Relaxed structures: Fm-3m Pt(110) on P-43m Cu3TaS4(110)

4 cells of Pt(110) on 1 of Cu3TaS4(110), with [1-10] along [001]; the film is strained by −2.1% and −2.1% in the plane and +3.9% along its normal. The learned potential PET-MAD placed the film on the substrate, for up to three pairs of terminations. DFT then relaxed up to 6 Å on each side of the interface, with the rest of the substrate held and the rest of the film rigid, and the same atoms of each slab alone.

The interface (Cu15Pt36S20Ta5), relaxed in r2SCAN+rVV10:
76
Lattice="5.4481 0 0 0 7.7047 0 0 0 44.8" pbc="T T F"
S 4.171 4.212 7.043
Cu 2.97 6 7.494
S 1.366 2.035 8.903
Ta 2.741 3.852 8.859
Cu 0.016 3.923 8.957
S 1.402 5.798 9.044
Cu 2.653 1.918 10.819
S 4.036 3.804 10.775
Cu 2.778 5.724 10.896
S 4.054 7.703 10.894
Cu 0 0 12.774
Ta 2.724 0 12.774
S 1.391 1.885 12.774
S 1.391 5.819 12.774
S 4.057 0 14.659
Cu 2.724 1.926 14.7
S 4.057 3.852 14.741
Cu 2.724 5.779 14.7
S 1.391 1.967 16.626
Cu 0 3.852 16.626
Ta 2.724 3.852 16.626
S 1.391 5.738 16.626
S 4.057 3.852 18.511
S 4.057 0 18.593
Cu 2.724 1.926 18.552
Cu 2.724 5.779 18.552
Cu 0 0 20.478
Ta 2.724 0 20.478
S 1.391 1.885 20.478
S 1.391 5.819 20.478
S 4.066 -0.001 22.34
Cu 2.768 1.969 22.407
Cu 2.784 5.727 22.409
S 3.868 3.84 22.942
S 1.022 1.901 23.891
S 1.048 5.785 23.899
Ta 2.24 3.818 24.756
Cu 4.867 3.783 25.011
Cu 2.127 7.648 24.955
S 4.522 7.655 25.547
Pt 0.831 1.92 26.242
Pt 3.514 1.882 26.296
Pt 0.831 5.642 26.251
Pt 3.526 5.707 26.308
Pt 2.238 3.787 27.674
Pt 4.92 3.787 27.787
Pt 2.189 7.64 27.798
Pt 4.923 7.645 27.861
Pt 0.858 1.893 29.169
Pt 0.857 5.685 29.171
Pt 3.559 1.897 29.251
Pt 3.559 5.684 29.253
Pt 2.19 7.642 30.646
Pt 4.927 7.643 30.628
Pt 2.192 3.789 30.653
Pt 4.934 3.79 30.66
Pt 0.831 1.864 32.087
Pt 3.555 1.864 32.087
Pt 0.831 5.716 32.087
Pt 3.555 5.716 32.087
Pt 2.194 3.79 33.514
Pt 4.918 3.79 33.514
Pt 2.194 7.643 33.514
Pt 4.918 7.643 33.514
Pt 0.834 1.865 34.967
Pt 3.558 1.865 34.967
Pt 0.834 5.718 34.967
Pt 3.558 5.718 34.967
Pt 2.198 3.791 36.474
Pt 4.922 3.791 36.474
Pt 2.198 7.643 36.474
Pt 4.922 7.643 36.474
Pt 0.84 1.865 37.749
Pt 3.564 1.865 37.749
Pt 0.84 5.717 37.749
Pt 3.564 5.717 37.749

The strained slab of Fm-3m Pt(110) alone (Pt36), relaxed in r2SCAN+rVV10:
36
Lattice="5.4481 0 0 0 7.7047 0 0 0 25.6" pbc="T T F"
Pt 0.878 1.855 7.197
Pt 3.602 1.855 7.197
Pt 0.878 5.705 7.197
Pt 3.602 5.705 7.197
Pt 2.238 3.78 8.47
Pt 4.962 3.78 8.47
Pt 2.238 7.632 8.466
Pt 4.962 7.632 8.466
Pt 0.874 1.853 9.96
Pt 3.598 1.853 9.96
Pt 0.874 5.707 9.96
Pt 3.598 5.707 9.96
Pt 2.236 3.78 11.381
Pt 4.96 3.78 11.381
Pt 2.236 7.632 11.381
Pt 4.96 7.632 11.381
Pt 0.873 1.854 12.804
Pt 3.597 1.854 12.804
Pt 0.873 5.706 12.804
Pt 3.597 5.706 12.804
Pt 2.236 3.781 14.231
Pt 4.96 3.781 14.231
Pt 2.236 7.633 14.231
Pt 4.96 7.633 14.231
Pt 0.876 1.856 15.684
Pt 3.6 1.856 15.684
Pt 0.876 5.708 15.684
Pt 3.6 5.708 15.684
Pt 2.24 3.781 17.191
Pt 4.964 3.781 17.191
Pt 2.24 7.633 17.191
Pt 4.964 7.633 17.191
Pt 0.882 1.855 18.465
Pt 3.606 1.855 18.465
Pt 0.882 5.707 18.465
Pt 3.606 5.707 18.465
